Computed properties of Ba4Mo2SO7 (C2/m)

Ba4Mo2SO7 was built from Ba2MoO4 (I4/mmm; itself a constructed crystal) by replacing 12.5% of the O by S in an ordered pattern.

r2SCAN: meta-GGA DFT (our DFT code), gave the structure
HSE06: hybrid DFT (our DFT code), at the r2SCAN geometry
PBEsol: plane-wave DFT (our DFT code), relaxed for itself

Computing times, on virtual CPUs of a shared AMD EPYC server
Method | k-points | One run
r2SCAN (our DFT code) | 6×6×6 | 2.2 min on 1 CPU
r2SCAN (VASP) | 6×6×6 | not given
PBEsol (our DFT code) | 6×6×6 | 91 s on 1 CPU
r2SCAN (our DFT code, second run) | 6×6×6 | 67 s on 1 CPU
HSE06 (our DFT code) | 6×6×6 | 72 s on 8 CPUs
PBEsol+DMFT (w2dynamics) | 6×6×6 | not given
One run is the wall time to compute the 14-atom cell from scratch, at fixed geometry with those k-points, plus any analysis of its bands, orbitals and charges, which differs between methods. DMFT's k-points and times are for primitive cells, which can have fewer atoms, and one run covers its bands and all the iterations of its loop.

The formation energy's elemental references include the S8 molecule. HSE06 tends to make a metal's bands too wide and its moments too large, so a GGA is often nearer to measurement. The density of states is a broadened average over interpolated bands, and can be 20% or more from the value at the Fermi level itself. A review of the runs doubts the band gap, formation energy and density of states from HSE06 (our DFT code), as a missing or small moment may come from starting with too little spin, or none.

Property | Method and value
Formation energy (eV/atom) | r2SCAN gives −2.417, PBEsol gives −2.301
Volume per atom (Å³) | r2SCAN gives 16.84, PBEsol gives 16.40
Bulk modulus (GPa) | PBEsol gives 113
Density of states within 0.4 eV of E_F (states/eV per atom) | r2SCAN gives 0.39, HSE06 gives 0.28, PBEsol gives 0.41
Shear modulus (GPa) | PBEsol gives 47
Debye temperature from elasticity (K) | PBEsol gives 356

It has no band gap in r2SCAN, and the states at the Fermi level are mainly Mo d. It has none in HSE06 either. Dynamical mean-field theory (PBEsol+DMFT in w2dynamics; U = 3.7 eV and J = 0.53 eV on Mo d; a static U of 8 eV on O p and 3 eV on S p) describes the paramagnet at 600 K. Such results depend on U and J, and some true Mott insulators stay metals. The paramagnet is a metal whose quasiparticles are damped, so its mass enhancement is rough. It has a mass enhancement of 2.1 and unscreened d moments of up to 0.9 μB.

At 0 K, PBEsol finds no imaginary vibration at the zone centre. Its r2SCAN energy of mixing from Ba2MoO4 and Ba2MoS4 in the I4/mmm structure is +132 meV/atom.

The crystal is monoclinic (C2/m). Its primitive cell in fractional coordinates:
a, b, c = 5.884, 5.897, 7.426 Å; α, β, γ = 66.6°, 91.77°, 94.47°
S 0.75 0.25 0
O 0.25 0.75 0
O 0.25 0.25 0
O 0.75 0.75 0
O 0.0236 0.8199 0.3081
O 0.4764 0.3719 0.3081
O 0.4764 0.6801 0.6919
O 0.0236 0.1281 0.6919
Mo 0.0129 0.9869 0
Mo 0.4871 0.5131 0
Ba 0.0118 0.6655 0.6955
Ba 0.4882 0.139 0.6955
Ba 0.4882 0.8345 0.3045
Ba 0.0118 0.361 0.3045